Relaxed crystal structures

RbAg(IO3)4 (C2), relaxed in r2SCAN:
{"group": "C2", "cell": {"a": 13.582, "b": 5.558, "c": 8.364, "beta": 108.36}, "sites": [["Rb", "2a", 0, 0, 0], ["Ag", "2b", 0, 0.1644, 0.5], ["I", "4c", 0.1535, 0.4759, 0.3452], ["I", "4c", 0.1777, 0.4241, 0.8328], ["O", "4c", 0.0292, 0.5472, 0.1982], ["O", "4c", 0.1006, 0.1514, 0.7317], ["O", "4c", 0.1195, 0.1675, 0.4074], ["O", "4c", 0.1454, 0.6341, 0.5293], ["O", "4c", 0.1989, 0.2995, 0.0408], ["O", "4c", 0.2026, 0.8351, 0.1992]]}

RbAu(IO3)4 (C2), relaxed in r2SCAN:
{"group": "C2", "cell": {"a": 13.371, "b": 5.804, "c": 8.163, "beta": 105.39}, "sites": [["Rb", "2a", 0, 0, 0], ["Au", "2b", 0, 0.2219, 0.5], ["I", "4c", 0.1617, 0.4716, 0.3019], ["I", "4c", 0.1739, 0.4859, 0.8081], ["O", "4c", 0.0365, 0.5998, 0.2244], ["O", "4c", 0.0972, 0.2129, 0.7323], ["O", "4c", 0.1184, 0.2002, 0.395], ["O", "4c", 0.1617, 0.6186, 0.6039], ["O", "4c", 0.1761, 0.3204, 0.1136], ["O", "4c", 0.2058, 0.8282, 0.1484]]}

NaAu(IO3)4 (P1), relaxed in r2SCAN:
{"group": "P1", "cell": {"a": 5.565, "b": 7.023, "c": 8.223, "alpha": 106.19, "beta": 95.73, "gamma": 110.18}, "sites": [["Na", "1a", 0.975, 0, 0], ["Au", "1a", 0.2143, 1.0117, 0.4546], ["I", "1a", 0.6923, 0.313, 0.3218], ["I", "1a", 0.6242, 0.3596, 0.8383], ["I", "1a", 0.3154, 0.7142, 0.6876], ["I", "1a", 0.3107, 0.6381, 0.1515], ["O", "1a", 0.6927, 0.0532, 0.2122], ["O", "1a", 0.2982, 0.2407, 0.6816], ["O", "1a", 0.3353, 0.2279, 0.3357], ["O", "1a", 0.8295, 0.3472, 0.542], ["O", "1a", 0.4742, 0.321, 0.0192], ["O", "1a", 0.6339, 0.6293, 0.8727], ["O", "1a", 0.5894, 0.9721, 0.7624], ["O", "1a", 0.0955, 0.7932, 0.2204], ["O", "1a", 0.0736, 0.7909, 0.5657], ["O", "1a", 0.45, 0.6523, 0.3634], ["O", "1a", 0.1651, 0.7306, 0.8721], ["O", "1a", 0.0214, 0.3889, 0.0788]]}

RbAu(IO3)4 (P1), relaxed in r2SCAN:
{"group": "P1", "cell": {"a": 5.881, "b": 7.369, "c": 8.12, "alpha": 104.87, "beta": 91.64, "gamma": 113.36}, "sites": [["Rb", "1a", 0.985, 0, 0], ["Au", "1a", 0.2037, -0.0034, 0.4979], ["I", "1a", 0.6652, 0.3109, 0.3524], ["I", "1a", 0.5985, 0.3503, 0.8538], ["I", "1a", 0.2797, 0.6779, 0.6984], ["I", "1a", 0.2978, 0.6496, 0.1887], ["O", "1a", 0.6347, 0.0627, 0.2264], ["O", "1a", 0.271, 0.1924, 0.7323], ["O", "1a", 0.3313, 0.2351, 0.3994], ["O", "1a", 0.8037, 0.3197, 0.5581], ["O", "1a", 0.4871, 0.3586, 0.0597], ["O", "1a", 0.6054, 0.5915, 0.8399], ["O", "1a", 0.5267, 0.9317, 0.7839], ["O", "1a", 0.1075, 0.8054, 0.2607], ["O", "1a", 0.0527, 0.7593, 0.5949], ["O", "1a", 0.4424, 0.6736, 0.3958], ["O", "1a", 0.1221, 0.6496, 0.8848], ["O", "1a", 0.0245, 0.409, 0.1449]]}

CsAu(IO3)4 (P1), relaxed in r2SCAN:
{"group": "P1", "cell": {"a": 6.043, "b": 7.527, "c": 8.161, "alpha": 104.36, "beta": 90.02, "gamma": 114.76}, "sites": [["Cs", "1a", 0.985, 0, 0], ["Au", "1a", 0.2088, -0.0003, 0.4984], ["I", "1a", 0.6582, 0.3195, 0.343], ["I", "1a", 0.5993, 0.36, 0.8348], ["I", "1a", 0.2709, 0.6733, 0.6877], ["I", "1a", 0.2989, 0.6616, 0.1902], ["O", "1a", 0.6122, 0.0778, 0.2078], ["O", "1a", 0.2745, 0.1891, 0.73], ["O", "1a", 0.3343, 0.2411, 0.4039], ["O", "1a", 0.8002, 0.3166, 0.5366], ["O", "1a", 0.5078, 0.3939, 0.0468], ["O", "1a", 0.6041, 0.5852, 0.7958], ["O", "1a", 0.5091, 0.9219, 0.7804], ["O", "1a", 0.1143, 0.8114, 0.2651], ["O", "1a", 0.0559, 0.7593, 0.5916], ["O", "1a", 0.4588, 0.6984, 0.3899], ["O", "1a", 0.1068, 0.6241, 0.8704], ["O", "1a", 0.0381, 0.421, 0.1655]]}

CsAu(IO3)4 (P1), relaxed in PBEsol:
{"group": "P1", "cell": {"a": 5.996, "b": 7.476, "c": 7.976, "alpha": 104.21, "beta": 89.63, "gamma": 115.29}, "sites": [["Cs", "1a", 0.985, 0, 0], ["Au", "1a", 0.2012, -0.0009, 0.4978], ["I", "1a", 0.6588, 0.3216, 0.3397], ["I", "1a", 0.6037, 0.3656, 0.8335], ["I", "1a", 0.266, 0.6701, 0.6877], ["I", "1a", 0.2956, 0.66, 0.1888], ["O", "1a", 0.61, 0.0728, 0.2077], ["O", "1a", 0.2691, 0.1907, 0.732], ["O", "1a", 0.327, 0.2421, 0.4009], ["O", "1a", 0.796, 0.3204, 0.544], ["O", "1a", 0.5109, 0.4029, 0.0541], ["O", "1a", 0.6004, 0.5921, 0.7936], ["O", "1a", 0.5045, 0.9239, 0.7854], ["O", "1a", 0.1035, 0.8082, 0.2615], ["O", "1a", 0.0446, 0.7559, 0.592], ["O", "1a", 0.4537, 0.7007, 0.3974], ["O", "1a", 0.0955, 0.617, 0.8783], ["O", "1a", 0.0296, 0.414, 0.168]]}
